Relaxed point defects in TaSi4N7 (F-43m)

Each is one defect in a periodic cell, named by the atoms that it adds and removes. Nearby atoms may have rearranged, and its site needn't be the most stable one. Unless it was free, the lattice is the bulk crystal's, which may come from another functional.

N in place of one Ta atom (N43Si24Ta5, charge +1, atomic moments summing to 0.7 μB), loosely relaxed in r2SCAN:
72
Lattice="8.1596 4.0798 -4.0798 4.0798 -8.1596 -4.0798 -4.0798 -4.0798 -8.1596" pbc="T T T"
Si 5.041 -3.15 -13.201
Ta 4.116 -8.145 -12.25
N 4.096 -2.171 -12.263
N 1.985 -8.194 -12.243
N 6.144 -8.181 -12.221
N 8.168 -6.163 -12.168
N 4.048 -6.087 -12.208
N 6.078 -4.152 -12.248
Ta 8.1 -4.137 -12.183
Si 3.113 -3.074 -11.276
Si 1.056 -9.169 -11.232
Si 7.155 -7.201 -11.237
Si 5.038 -5.081 -11.234
N -0.021 -8.289 -10.274
N 6.095 -6.144 -10.176
N -0.029 -4.069 -10.15
N 4.061 -4.097 -10.226
N 8.081 -4.067 -10.162
N 2.032 -2.046 -10.195
N 2.049 -10.193 -10.143
N 4.059 -8.178 -10.122
N 4.094 0.024 -10.07
Si -1.007 -5.083 -9.222
Si 3.113 -0.964 -9.166
Si 3.111 -9.126 -9.069
Si 5.04 -7.197 -9.115
Si 7.156 -5.084 -9.116
Si 0.974 -3.093 -9.147
Si 9.085 -3.114 -9.127
Si 5.041 0.96 -9.091
N -2.175 -3.845 -8.396
N 8.153 -6.097 -8.153
N 1.963 -4.088 -8.153
N 10.071 -4.054 -8.186
Ta 4.065 -4.044 -8.197
N -0.028 -2.091 -8.17
N 8.082 -2.08 -8.174
N 4.078 -6.174 -8.13
N -0.122 -6.042 -8.148
N 6.147 -4.109 -8.132
N 4.06 -2.015 -8.144
Ta 8.101 -0.058 -8.104
N 6.079 0.006 -8.09
N 2.113 -8.179 -8.031
Si 3.071 -7.101 -7.151
Si 0.911 -5.04 -7.202
Si 9.161 -5.042 -7.199
Si 7.156 -3.125 -7.157
Si -1.007 -3.02 -7.158
Si 5.038 -1.007 -7.16
N -0.122 -4.094 -6.199
N 4.048 -0.034 -6.153
N 1.978 -6.107 -6.134
N 4.08 -4.113 -6.068
N 8.152 -4.089 -6.144
N 6.095 -2.065 -6.097
N 8.169 -0.074 -6.078
N 4.311 -7.927 -5.984
Si 3.071 -5.091 -5.14
Si 5.04 -3.127 -5.045
Si 7.155 -1.004 -5.04
N 4.883 -7.355 -4.887
N 4.311 -6.259 -4.315
N 2.113 -4.21 -4.062
N 4.06 -2.12 -4.064
Ta 4.117 0.009 -4.096
N 6.144 -0.019 -4.06
N -0.021 -1.967 -3.953
N 1.985 0.002 -4.048
Si 3.111 -3.172 -3.115
Si 1.056 -1.009 -3.072
N 2.049 -2.099 -2.049

N in place of one Ta atom (N43Si24Ta5, charge -1, atomic moments summing to 0.7 μB), loosely relaxed in r2SCAN:
72
Lattice="8.1596 4.0798 -4.0798 4.0798 -8.1596 -4.0798 -4.0798 -4.0798 -8.1596" pbc="T T T"
Si 5.024 -3.012 -13.269
N 3.73 -1.978 -12.346
Ta 4.081 -8.191 -12.164
N 2.016 -8.149 -12.209
N 8.158 -6.131 -12.23
N 4.121 -6.045 -12.215
N 6.011 -3.9 -12.202
N 6.136 -8.181 -12.116
Si 0.941 -9.186 -11.28
Si 5.066 -4.985 -11.26
Si 7.198 -7.149 -11.247
Si 2.985 -3.14 -11.156
N 2.025 -10.205 -10.179
N 0.01 -8.13 -10.221
N 6.125 -6.069 -10.202
N 0.021 -4.101 -10.161
N 4.102 -3.988 -10.247
N 4.044 -8.156 -10.119
N 8.202 -4.105 -10.12
N 1.989 -2.083 -10.109
N 4.009 -0.036 -10.041
Si 5.054 -7.146 -9.173
Si 9.222 -3.137 -9.179
Si 5.002 0.938 -9.179
Si 3.063 -9.163 -9.121
Si -0.989 -5.046 -9.101
Si 7.184 -5.04 -9.117
Si 0.934 -3.126 -9.073
Si 3.093 -0.956 -9.066
N 10.251 -4.428 -8.262
Ta 0.009 -8.144 -8.206
N 0.052 -6.096 -8.171
N 4.084 -6.104 -8.233
N 6.105 0 -8.166
N 2.074 -8.152 -8.144
N 8.122 -6.085 -8.12
N -1.935 -4.15 -8.131
N 1.99 -4.079 -8.119
Ta 4.089 -4.01 -8.083
N 6.193 -4.035 -8.141
N 8.333 -2.153 -8.11
N -0.018 -2.083 -8.108
N 4.06 -1.992 -8.059
Si 3.11 -7.115 -7.262
Si 0.969 -5.073 -7.159
Si -1.054 -3.156 -7.187
Si 7.245 -3.092 -7.167
Si 5.097 -0.952 -7.167
Si 9.085 -5.177 -7.072
N 4.263 -7.974 -6.376
N 8.229 -4.067 -6.155
N 4.138 0.05 -6.156
N 2.067 -6.13 -6.133
N 0.011 -4.086 -6.134
N 4.091 -4.065 -6.072
N 6.165 -2.035 -6.106
N 8.135 0.046 -6.048
Si 3.131 -5.073 -5.018
Si 5.092 -3.117 -5.046
Si 7.21 -0.977 -5.038
N 7.225 3.156 -4.701
N 2.029 0.006 -4.18
Ta 0.013 -4.077 -4.125
N 2.07 -4.028 -4.108
N 4.09 -2.1 -4.08
N 0 -2.002 -4.079
Ta 4.071 -0.043 -4.064
N 6.166 -0.028 -4.053
N 4.028 -6.01 -4.043
Si 1.029 -0.969 -3.189
Si 3.096 -3.115 -3.098
N 2.032 -2.015 -2.073

N in place of one Ta atom (N43Si24Ta5, charge -3, atomic moments summing to 0.7 μB), loosely relaxed in r2SCAN:
72
Lattice="8.1596 4.0798 -4.0798 4.0798 -8.1596 -4.0798 -4.0798 -4.0798 -8.1596" pbc="T T T"
Si 4.981 -2.948 -13.221
N 3.794 -2.004 -12.296
Ta 4.069 -8.191 -12.194
N 2.009 -8.132 -12.204
N 4.123 -6.051 -12.249
N 8.157 -6.13 -12.218
N 6.008 -3.919 -12.213
N 6.13 -8.181 -12.142
Si 0.937 -9.171 -11.273
Si 7.191 -7.163 -11.259
Si 5.059 -4.996 -11.275
Si 3.012 -3.114 -11.218
N 4.066 -4.034 -10.256
N 2.024 -10.206 -10.189
N -0.016 -8.141 -10.227
N 6.123 -6.076 -10.214
N 0.028 -4.097 -10.171
N 4.051 -8.144 -10.137
N 8.214 -4.09 -10.123
N 1.998 -2.075 -10.133
N 4.026 -0.015 -10.009
Si 5.056 -7.159 -9.157
Si 5.02 0.953 -9.151
Si 3.069 -9.156 -9.142
Si -0.994 -5.042 -9.125
Si 7.193 -5.041 -9.14
Si 9.283 -3.175 -9.125
Si 0.945 -3.122 -9.093
Si 3.097 -0.965 -9.077
Ta 0.007 -8.134 -8.188
N 2.05 -8.132 -8.216
N 0.041 -6.092 -8.188
N 4.074 -6.114 -8.225
N 10.228 -4.337 -8.181
N -1.922 -4.126 -8.158
N 6.183 -4.044 -8.17
N 6.105 -0.003 -8.154
N 8.099 -6.096 -8.125
N 1.98 -4.09 -8.128
Ta 4.073 -4.059 -8.125
N 8.304 -2.157 -8.118
N -0.006 -2.085 -8.113
N 4.055 -2.012 -8.082
Si 3.125 -7.179 -7.237
Si 0.964 -5.091 -7.158
Si -1.04 -3.159 -7.188
Si 7.228 -3.103 -7.184
Si 5.079 -0.967 -7.185
Si 9.115 -5.141 -7.125
N 4.093 -8.158 -6.375
N 8.171 -4.105 -6.157
N 4.121 0.031 -6.173
N 2.069 -6.133 -6.134
N 0.002 -4.106 -6.145
N 4.094 -4.06 -6.09
N 6.155 -2.04 -6.122
N 8.15 0.053 -6.052
Si 7.206 -0.97 -5.06
Si 3.137 -5.074 -5.043
Si 5.073 -3.109 -5.049
N 0.019 -2.029 -4.154
N 2.027 -0.017 -4.182
N 7.568 3.493 -4.173
N 4.056 -5.993 -4.069
Ta 0.025 -4.072 -4.109
N 2.071 -4.047 -4.12
N 4.069 -2.106 -4.081
N 6.152 -0.06 -4.059
Ta 4.067 -0.021 -4.07
Si 0.977 -0.962 -3.174
Si 3.076 -3.116 -3.096
N 2.029 -2.016 -2.074

N in place of one Ta atom (N43Si24Ta5, charge -5, atomic moments summing to 0.7 μB), loosely relaxed in r2SCAN:
72
Lattice="8.1596 4.0798 -4.0798 4.0798 -8.1596 -4.0798 -4.0798 -4.0798 -8.1596" pbc="T T T"
Si 5.057 -3.135 -13.219
N 6.078 -4.152 -12.25
Ta 4.125 -8.184 -12.212
N 6.176 -8.178 -12.181
N 2.043 -8.114 -12.224
N 4.109 -6.087 -12.228
N 8.196 -6.148 -12.167
N 4.079 -2.277 -12.244
Si 0.966 -9.129 -11.267
Si 3.153 -3.16 -11.254
Si 7.193 -7.175 -11.225
Si 5.083 -5.097 -11.222
N 2.057 -10.158 -10.18
N 4.114 -8.172 -10.176
N -0.022 -8.109 -10.25
N 0.067 -4.096 -10.165
N 4.094 -4.145 -10.195
N 8.105 -4.054 -10.166
N 2.084 -2.049 -10.202
N 6.134 -6.147 -10.15
N 4.065 0.053 -10.054
Si 9.141 -3.062 -9.242
Si 7.191 -5.077 -9.139
Si -1.017 -5.031 -9.13
Si 0.987 -3.076 -9.144
Si 3.156 -0.935 -9.143
Si 5.05 0.993 -9.149
Si 3.161 -9.069 -9.037
Si 4.945 -7.311 -8.924
N 11.651 -4.174 -8.67
N 10.225 -4.09 -8.365
Ta -0.037 -8.149 -8.2
N 1.974 -8.127 -8.226
N 0.006 -6.064 -8.171
N 8.239 -6.056 -8.181
N -1.908 -4.013 -8.23
N 1.992 -4.044 -8.154
N 0.033 -2.053 -8.156
N 8.183 -2.12 -8.19
N 4.057 -6.067 -8.117
N 6.198 -4.109 -8.118
Ta 4.089 -4.049 -8.128
N 4.096 -1.987 -8.138
N 6.097 0.011 -8.142
Si 3.149 -7.284 -7.284
Si 0.967 -5.041 -7.194
Si 9.285 -5.047 -7.243
Si -1.028 -3.094 -7.211
Si 7.242 -3.121 -7.186
Si 5.085 -0.97 -7.185
N 2.021 -6.073 -6.159
N 8.292 -4.07 -6.223
N 0.002 -4.047 -6.176
N 4.104 -0.015 -6.151
N 4.074 -4.007 -6.089
N 6.159 -2.058 -6.123
N 8.209 -0.088 -6.108
N 3.756 -8.247 -5.981
Si 3.112 -5.035 -5.065
Si 7.223 -0.993 -5.055
Si 5.076 -3.1 -5.042
N 4.085 -5.911 -4.103
Ta 0.007 -4.068 -4.108
N 2.06 -4.017 -4.131
N 4.084 -2.089 -4.079
N -0.028 -2.067 -4.033
N 6.178 -0.087 -4.046
Ta 4.113 -0.005 -4.034
N 2.07 -0.005 -3.945
Si 3.054 -3.069 -3.107
Si 0.778 -0.85 -3.075
N 2.017 -2.04 -2.03

N in place of one Ta atom (N43Si24Ta5, charge +3, atomic moments summing to 0.7 μB), loosely relaxed in r2SCAN:
72
Lattice="8.1596 4.0798 -4.0798 4.0798 -8.1596 -4.0798 -4.0798 -4.0798 -8.1596" pbc="T T T"
Si 5.071 -3.081 -13.286
N 3.84 -1.909 -12.472
N 2.026 -8.168 -12.249
N 6.154 -8.16 -12.2
Ta 4.099 -8.13 -12.199
N 4.092 -6.05 -12.218
N 8.134 -6.143 -12.224
Ta 8.134 -4.078 -12.24
N 6.023 -3.96 -12.197
Si 1.014 -9.112 -11.239
Si 7.167 -7.167 -11.234
Si 5.049 -5.019 -11.243
Si 3.013 -3.091 -11.236
N 4.086 -3.977 -10.276
N 2.049 -10.183 -10.171
N 0.013 -8.16 -10.223
N 6.103 -6.102 -10.169
N 0.016 -4.074 -10.164
N 2.034 -2.047 -10.168
N 4.087 -8.145 -10.126
N 8.172 -4.095 -10.14
N 4.056 0.001 -10.031
Si -0.921 -5.073 -9.155
Si 9.161 -3.092 -9.208
Si 3.102 -9.131 -9.124
Si 5.049 -7.173 -9.09
Si 7.174 -5.056 -9.119
Si 0.962 -3.101 -9.112
Si 3.075 -1.002 -9.059
Si 5.071 1.008 -9.093
N 10.333 -4.329 -8.398
N 8.173 -6.078 -8.165
N -1.893 -4.072 -8.168
N 6.087 -0.008 -8.15
Ta 8.156 -0.025 -8.165
N 2.075 -8.177 -8.126
N 0.01 -6.083 -8.15
N 1.998 -4.074 -8.149
Ta 4.095 -4.054 -8.132
N 6.178 -4.065 -8.138
N 0.001 -2.06 -8.141
N 8.279 -2.132 -8.131
N 4.082 -2.012 -8.124
N 4.088 -6.206 -8.049
Si 3.019 -7.162 -7.16
Si 9.149 -5.139 -7.154
Si 0.968 -5.041 -7.183
Si 7.226 -3.108 -7.17
Si 5.068 -0.982 -7.161
Si -0.957 -3.065 -7.146
N 8.287 -4.05 -6.202
N 4.069 -0.003 -6.153
N 2.033 -6.096 -6.12
N -0.008 -4.08 -6.139
N 4.087 -4.053 -6.087
N 6.149 -2.039 -6.115
N 8.149 0.016 -6.063
N 3.841 -8.4 -5.98
Si 3.081 -4.988 -5.08
Si 5.091 -3.103 -5.062
Si 7.185 -0.981 -5.049
N 7.343 3.261 -4.89
N 4.059 -5.96 -4.076
N 2.075 -4.053 -4.075
N 4.106 -2.091 -4.075
N -0.015 -2 -4.053
Ta 4.065 -0.027 -4.084
N 6.158 0.017 -4.094
N 1.945 0.02 -3.964
Si 3.125 -3.111 -3.104
Si 0.99 -1.058 -3.076
N 2.064 -2.046 -2.04

N in place of one Si atom (N43Si23Ta6, charge +1), loosely relaxed in r2SCAN:
72
Lattice="8.1596 4.0798 -4.0798 4.0798 -8.1596 -4.0798 -4.0798 -4.0798 -8.1596" pbc="T T T"
Si 5.047 -3.096 -13.236
Ta 4.021 -8.213 -12.275
N 6.083 -4.09 -12.257
Ta 8.108 -4.138 -12.303
N 1.987 -8.172 -12.228
N 6.125 -8.184 -12.173
N 8.147 -6.18 -12.244
N 4.076 -6.091 -12.22
N 4.082 -2.087 -12.244
Ta 4.099 0.018 -12.171
Si 0.979 -9.2 -11.252
Si 5.057 -5.068 -11.257
Si 3.113 -3.09 -11.252
Si 7.174 -7.192 -11.25
N 1.908 -10.329 -10.324
N -0.02 -8.178 -10.268
N 6.112 -6.131 -10.194
N 0.008 -4.09 -10.154
N 4.1 -4.07 -10.245
N 8.187 -4.096 -10.189
N 2.029 -2.047 -10.186
N 4.017 -0.027 -10.123
N 3.984 -8.254 -9.931
Si -0.961 -5.091 -9.159
Si 9.152 -3.118 -9.16
Si 5.062 0.992 -9.187
Si 5.1 -7.146 -9.075
Si 7.202 -5.056 -9.149
Si 0.972 -3.107 -9.135
Si 3.057 -0.991 -9.099
N 3.338 -8.902 -8.906
N 2.295 -8.271 -8.274
N 0.036 -6.113 -8.193
N 8.16 -6.07 -8.15
N -1.992 -4.139 -8.191
N 1.999 -4.073 -8.155
N 6.184 -4.072 -8.175
N 10.149 -4.081 -8.157
Ta 4.085 -4.036 -8.16
N -0.022 -2.098 -8.153
N 8.164 -2.084 -8.174
Ta 8.11 -0.061 -8.218
N 6.071 0.007 -8.175
N 4.093 -6.139 -8.146
N 4.078 -1.982 -8.138
Si 3.156 -7.154 -7.153
Si 0.975 -5.072 -7.205
Si 9.148 -5.063 -7.176
Si -1.046 -3.101 -7.172
Si 7.175 -3.095 -7.177
Si 5.066 -0.966 -7.173
N 2.032 -6.134 -6.154
N -0.019 -4.099 -6.185
N 4.098 0.016 -6.158
N 4.083 -8.154 -6.141
N 4.091 -4.074 -6.081
N 8.162 -4.074 -6.148
N 6.126 -2.037 -6.118
N 8.155 0.004 -6.099
Si 3.081 -5.04 -5.086
Si 5.063 -3.099 -5.056
Si 7.192 -0.983 -5.059
N -0.097 -1.769 -4.183
N 4.029 -6.066 -4.115
N 2.05 -4.042 -4.127
N 4.086 -2.086 -4.079
N 2.031 0.019 -4.062
Ta 4.138 0.001 -4.076
N 6.185 -0.001 -4.073
Si 3.087 -3.105 -3.13
Si 1.016 -0.915 -3.068
N 2.025 -2.052 -2.074

N in place of one Si atom (N43Si23Ta6, charge -1), loosely relaxed in r2SCAN:
72
Lattice="8.1596 4.0798 -4.0798 4.0798 -8.1596 -4.0798 -4.0798 -4.0798 -8.1596" pbc="T T T"
Si 5.07 -3.107 -13.227
N 6.1 -4.094 -12.26
Ta 0.017 -12.218 -12.205
N 1.975 -8.175 -12.239
Ta 4.016 -8.213 -12.152
N 6.129 -8.188 -12.178
N 8.146 -6.192 -12.247
N 4.074 -6.088 -12.218
N 4.085 -2.093 -12.247
Si 7.171 -7.191 -11.251
Si 5.079 -5.061 -11.27
Si 3.11 -3.093 -11.261
Si 0.982 -9.2 -11.25
N 1.901 -10.337 -10.331
N -0.021 -8.181 -10.274
N 4.1 -4.073 -10.252
N 6.12 -6.126 -10.194
N 0.006 -4.095 -10.157
N 8.19 -4.094 -10.18
N 2.025 -2.05 -10.189
N 4.015 -0.033 -10.132
N 4.002 -8.235 -10.032
Si -0.969 -5.098 -9.16
Si 7.197 -5.056 -9.155
Si 5.062 0.988 -9.193
Si 5.048 -7.194 -9.096
Si 0.968 -3.111 -9.137
Si 9.138 -3.092 -9.145
Si 3.059 -0.992 -9.104
N 3.478 -8.755 -8.756
Ta 0.078 -8.223 -8.223
N 2.203 -8.237 -8.242
N 0.038 -6.11 -8.198
N 8.162 -6.07 -8.153
N -1.991 -4.139 -8.189
N 1.996 -4.079 -8.163
Ta 4.099 -4.072 -8.167
N 6.184 -4.069 -8.172
N 10.142 -4.077 -8.154
N -0.024 -2.108 -8.163
N 8.155 -2.065 -8.175
N 6.058 -0.006 -8.18
N 4.087 -6.14 -8.149
N 4.069 -1.992 -8.141
Si 3.139 -7.199 -7.191
Si 0.977 -5.077 -7.203
Si 9.132 -5.047 -7.162
Si -1.043 -3.099 -7.168
Si 7.199 -3.088 -7.176
Si 5.062 -0.976 -7.182
N -0.016 -4.103 -6.195
N 4.095 0.007 -6.163
N 4.081 -8.158 -6.136
N 2.032 -6.124 -6.144
N 4.081 -4.072 -6.083
N 8.149 -4.08 -6.137
N 6.122 -2.038 -6.12
N 8.155 0.009 -6.093
Si 3.071 -5.043 -5.088
Si 5.059 -3.104 -5.061
Si 7.194 -0.983 -5.061
N -0.076 -1.88 -4.159
N 4.028 -6.065 -4.119
Ta -0.054 -4.003 -4.141
N 2.056 -4.04 -4.123
N 4.086 -2.089 -4.081
N 2.024 0.005 -4.072
Ta 4.1 0.006 -4.075
N 6.179 -0.003 -4.077
Si 3.086 -3.105 -3.122
Si 0.961 -0.94 -3.112
N 2.034 -2.052 -2.066

N in place of one Si atom (N43Si23Ta6, charge -3), loosely relaxed in r2SCAN:
72
Lattice="8.1596 4.0798 -4.0798 4.0798 -8.1596 -4.0798 -4.0798 -4.0798 -8.1596" pbc="T T T"
Si 5.082 -3.108 -13.192
N 1.958 -8.186 -12.262
N 6.192 -8.159 -12.328
N 4.076 -6.043 -12.305
Ta 0.056 -12.179 -12.161
Ta 4.062 -8.17 -12.193
N 8.152 -6.192 -12.235
N 6.087 -4.092 -12.218
N 4.083 -2.092 -12.23
Si 7.131 -7.202 -11.277
Si 5.054 -5.093 -11.274
Si 3.091 -3.111 -11.284
Si 1.01 -9.163 -11.214
N 4.318 -7.974 -10.432
N 1.921 -10.321 -10.313
N 4.045 -4.114 -10.26
N 0.02 -8.147 -10.224
N 6.126 -6.112 -10.193
N 0.013 -4.118 -10.169
N 2.029 -2.062 -10.226
N 8.136 -4.061 -10.115
N 4.097 -0.048 -10.132
Si 7.155 -5.069 -9.153
Si 0.96 -3.104 -9.151
Si 3.091 -1.005 -9.161
Si 5.089 1.005 -9.17
Si 4.968 -7.278 -9.101
Si -0.948 -5.096 -9.128
Si 9.133 -3.074 -9.117
N 3.352 -8.862 -8.448
N 4.026 -6.184 -8.158
N 8.152 -6.093 -8.184
N -1.957 -4.133 -8.154
N 1.985 -4.072 -8.166
Ta 4.074 -4.104 -8.178
N 6.135 -4.087 -8.167
N 10.171 -4.086 -8.184
N -0.028 -2.12 -8.197
N 8.134 -2.05 -8.177
N 4.072 -2.015 -8.176
N 6.053 -0.006 -8.15
Ta 0.093 -8.216 -8.122
N 0.054 -6.09 -8.148
N 2.091 -8.331 -7.923
Si 9.136 -5.053 -7.212
Si 0.985 -5.047 -7.159
Si 7.186 -3.092 -7.21
Si 5.038 -0.995 -7.196
Si 3.148 -7.232 -7.125
Si -1.006 -3.065 -7.149
N 8.155 -4.083 -6.256
N 0.017 -4.049 -6.157
N 4.041 -0.032 -6.183
N 2.037 -6.098 -6.097
N 4.048 -4.075 -6.081
N 6.104 -2.043 -6.139
N 8.176 0.016 -6.069
N 4.158 -8.091 -6.049
Si 5.059 -3.12 -5.066
Si 7.188 -0.976 -5.099
Si 3.062 -5.03 -5.048
N 4.019 -6.04 -4.06
Ta -0.038 -3.951 -4.068
N 2.069 -4.021 -4.07
N 4.087 -2.097 -4.081
N 1.985 -0.046 -4.069
Ta 4.069 -0.007 -4.094
N 6.156 0.002 -4.121
N -0.179 -1.956 -3.878
Si 3.114 -3.096 -3.072
Si 0.939 -0.933 -3.043
N 2.059 -2.045 -2.016

N in place of one Si atom (N43Si23Ta6, charge -5), loosely relaxed in r2SCAN:
72
Lattice="8.1596 4.0798 -4.0798 4.0798 -8.1596 -4.0798 -4.0798 -4.0798 -8.1596" pbc="T T T"
Si 5.079 -3.119 -13.223
N 6.188 -8.112 -12.394
N 1.948 -8.144 -12.261
N 4.053 -6.038 -12.307
Ta 4.055 -8.15 -12.247
N 8.177 -6.184 -12.242
N 6.09 -4.088 -12.246
N 4.073 -2.114 -12.234
Si 7.112 -7.167 -11.303
Si 5.069 -5.08 -11.304
Si 3.056 -3.127 -11.311
Si 1.042 -9.17 -11.219
N 4.396 -7.945 -10.518
N 1.97 -10.304 -10.29
N 4.035 -4.107 -10.283
N 0.044 -8.161 -10.244
N 6.13 -6.069 -10.246
N -0.018 -4.108 -10.176
N 2.017 -2.063 -10.234
N 8.188 -4.084 -10.141
N 4.13 -0.038 -10.136
Si 7.147 -5.065 -9.203
Si 0.938 -3.105 -9.162
Si 3.091 -0.975 -9.189
Si 5.123 1.014 -9.153
Si 4.757 -7.297 -9.065
Si -0.975 -5.12 -9.147
Si 9.164 -3.122 -9.112
N 3.447 -8.425 -8.406
Ta 0.172 -8.178 -8.156
N 0.049 -6.076 -8.168
N 8.132 -6.09 -8.21
N -1.951 -4.137 -8.154
N 1.972 -4.064 -8.185
N 6.125 -4.074 -8.223
N 10.183 -4.113 -8.152
Ta 4.06 -4.05 -8.214
N 8.158 -2.165 -8.164
N -0.035 -2.119 -8.197
N 4.045 -1.974 -8.172
N 2.102 -8.137 -8.097
N 4.038 -6.042 -8.095
Ta -3.985 -4.072 -8.085
N 6.053 -0.015 -8.142
Si 0.988 -5.06 -7.174
Si 9.117 -5.073 -7.225
Si 7.158 -3.128 -7.223
Si 5.025 -0.967 -7.193
Si 3.161 -7.158 -7.108
Si -0.985 -3.079 -7.136
N 8.1 -4.142 -6.266
N 0.007 -4.105 -6.188
N 3.993 -0.026 -6.191
N 2.049 -6.109 -6.085
N 4.038 -4.068 -6.082
N 6.074 -2.05 -6.143
N 4.066 -8.138 -6.026
N 8.136 -0.015 -6.045
Si 5.015 -3.102 -5.063
Si 7.143 -0.976 -5.086
Si 3.129 -5.097 -5.04
N 4.145 -6.099 -4.104
Ta 0.015 -4.07 -4.065
N 4.007 -2.096 -4.092
N 1.908 0.042 -4.056
Ta 3.926 -0.008 -4.1
N 6.103 -0.01 -4.117
N 2.152 -4.239 -3.996
N 0.394 -2.343 -3.926
Si 0.729 -0.923 -3.191
Si 3.061 -3.137 -3.069
N 2.067 -2.07 -1.99

N in place of one Si atom (N43Si23Ta6, charge -2, atomic moments summing to 0.7 μB), loosely relaxed in r2SCAN:
72
Lattice="8.1596 4.0798 -4.0798 4.0798 -8.1596 -4.0798 -4.0798 -4.0798 -8.1596" pbc="T T T"
Si 5.069 -3.096 -13.21
N 1.959 -8.183 -12.261
N 6.176 -8.169 -12.294
N 4.091 -6.046 -12.311
Ta 0.051 -12.185 -12.166
N 8.145 -6.191 -12.24
N 6.086 -4.087 -12.23
Ta 8.174 -4.144 -12.244
N 4.081 -2.09 -12.235
Ta 4.05 -8.18 -12.144
Si 7.14 -7.207 -11.273
Si 5.049 -5.091 -11.273
Si 3.094 -3.107 -11.279
Si 1.01 -9.169 -11.22
N 4.219 -7.991 -10.36
N 1.926 -10.315 -10.302
N 4.058 -4.106 -10.262
N 0.013 -8.148 -10.231
N 6.133 -6.109 -10.198
N 0.008 -4.108 -10.169
N 2.028 -2.058 -10.219
N 8.156 -4.065 -10.14
N 4.08 -0.043 -10.133
Si 7.173 -5.063 -9.154
Si 5.081 0.998 -9.174
Si 5.004 -7.23 -9.131
Si -0.95 -5.09 -9.133
Si 0.96 -3.102 -9.149
Si 9.143 -3.087 -9.131
Si 3.084 -1.001 -9.149
N 3.348 -8.883 -8.338
N 4.051 -6.174 -8.157
N 0.051 -6.099 -8.158
N 8.159 -6.085 -8.177
N 1.988 -4.074 -8.171
Ta 4.077 -4.095 -8.175
N 6.151 -4.081 -8.175
N 10.167 -4.083 -8.177
N -0.024 -2.117 -8.182
N 8.139 -2.062 -8.175
N 4.069 -2.015 -8.171
N 6.054 -0.015 -8.161
N -1.959 -4.136 -8.147
N 2.116 -8.339 -7.956
Si 0.989 -5.055 -7.175
Si 9.135 -5.047 -7.195
Si 7.184 -3.105 -7.191
Si 5.038 -0.995 -7.195
Si 3.162 -7.203 -7.126
Si -1.009 -3.07 -7.146
N 0.019 -4.063 -6.16
N 8.16 -4.077 -6.221
N 4.058 -0.022 -6.179
N 4.165 -8.087 -6.058
N 2.04 -6.104 -6.106
N 4.054 -4.072 -6.084
N 6.107 -2.042 -6.137
N 8.171 0.021 -6.086
Si 3.071 -5.03 -5.053
Si 5.058 -3.115 -5.066
Si 7.188 -0.974 -5.095
N 4.021 -6.041 -4.062
Ta -0.048 -4.046 -4.095
N 2.064 -4.027 -4.077
N 4.087 -2.092 -4.083
N 1.987 -0.028 -4.091
Ta 4.08 0 -4.094
N 6.161 0.002 -4.115
N -0.185 -1.955 -3.895
Si 3.108 -3.09 -3.088
Si 0.964 -0.919 -3.056
N 2.055 -2.04 -2.028

N in place of one Si atom (N43Si23Ta6, charge -4, atomic moments summing to 0.7 μB), loosely relaxed in r2SCAN:
72
Lattice="8.1596 4.0798 -4.0798 4.0798 -8.1596 -4.0798 -4.0798 -4.0798 -8.1596" pbc="T T T"
Si 5.045 -3.112 -13.234
N 6.194 -8.147 -12.337
N 8.156 -6.188 -12.253
N 4.056 -6.062 -12.274
N 4.067 -2.099 -12.25
N 1.962 -8.17 -12.25
Ta 4.07 -8.177 -12.18
N 6.037 -4.087 -12.234
Ta 8.149 -4.099 -12.229
Si 7.142 -7.187 -11.29
Si 5.036 -5.089 -11.272
Si 3.082 -3.112 -11.295
Si 1.019 -9.178 -11.223
N 4.349 -7.987 -10.412
N 1.928 -10.331 -10.323
N 4.043 -4.097 -10.262
N 0.01 -8.173 -10.248
N 6.133 -6.095 -10.208
N 0.012 -4.114 -10.171
N 2.03 -2.063 -10.226
N 4.098 -0.044 -10.155
N 8.164 -4.081 -10.137
Si 7.167 -5.063 -9.165
Si 0.96 -3.109 -9.151
Si 3.094 -0.99 -9.174
Si 5.101 1.006 -9.172
Si 4.968 -7.229 -9.095
Si -0.964 -5.096 -9.142
Si 9.156 -3.1 -9.13
N 3.124 -8.544 -8.584
N 0.018 -6.071 -8.153
N 8.158 -6.089 -8.191
N -1.971 -4.12 -8.186
N 1.987 -4.081 -8.172
Ta 4.074 -4.067 -8.175
N 6.142 -4.084 -8.185
N 10.18 -4.108 -8.181
N -0.023 -2.124 -8.193
N 8.164 -2.13 -8.172
N 4.065 -1.993 -8.173
N 6.049 -0.009 -8.163
N 1.967 -8.089 -8.064
N 4.069 -6.109 -8.147
Ta -4.022 -4.039 -8.11
Si 3.163 -7.212 -7.19
Si 0.983 -5.064 -7.167
Si 9.135 -5.057 -7.208
Si -1.006 -3.079 -7.153
Si 7.195 -3.114 -7.21
Si 5.051 -0.979 -7.2
N -0.001 -4.087 -6.192
N 8.141 -4.114 -6.234
N 4.037 -0.026 -6.185
N 4.092 -8.146 -6.105
N 2.054 -6.108 -6.107
N 4.063 -4.078 -6.084
N 6.099 -2.054 -6.139
N 8.157 -0.037 -6.058
Si 3.098 -5.077 -5.063
Si 5.052 -3.117 -5.064
Si 7.176 -0.998 -5.088
N 4.089 -6.08 -4.108
N 2.128 -4.141 -4.058
Ta 0.003 -3.993 -4.092
N 4.06 -2.098 -4.091
N 1.983 0.018 -4.051
Ta 4.047 -0.009 -4.098
N 6.145 -0.013 -4.112
N 0.237 -2.216 -3.879
Si 3.09 -3.125 -3.093
Si 0.936 -0.954 -3.092
N 2.073 -2.052 -2.01
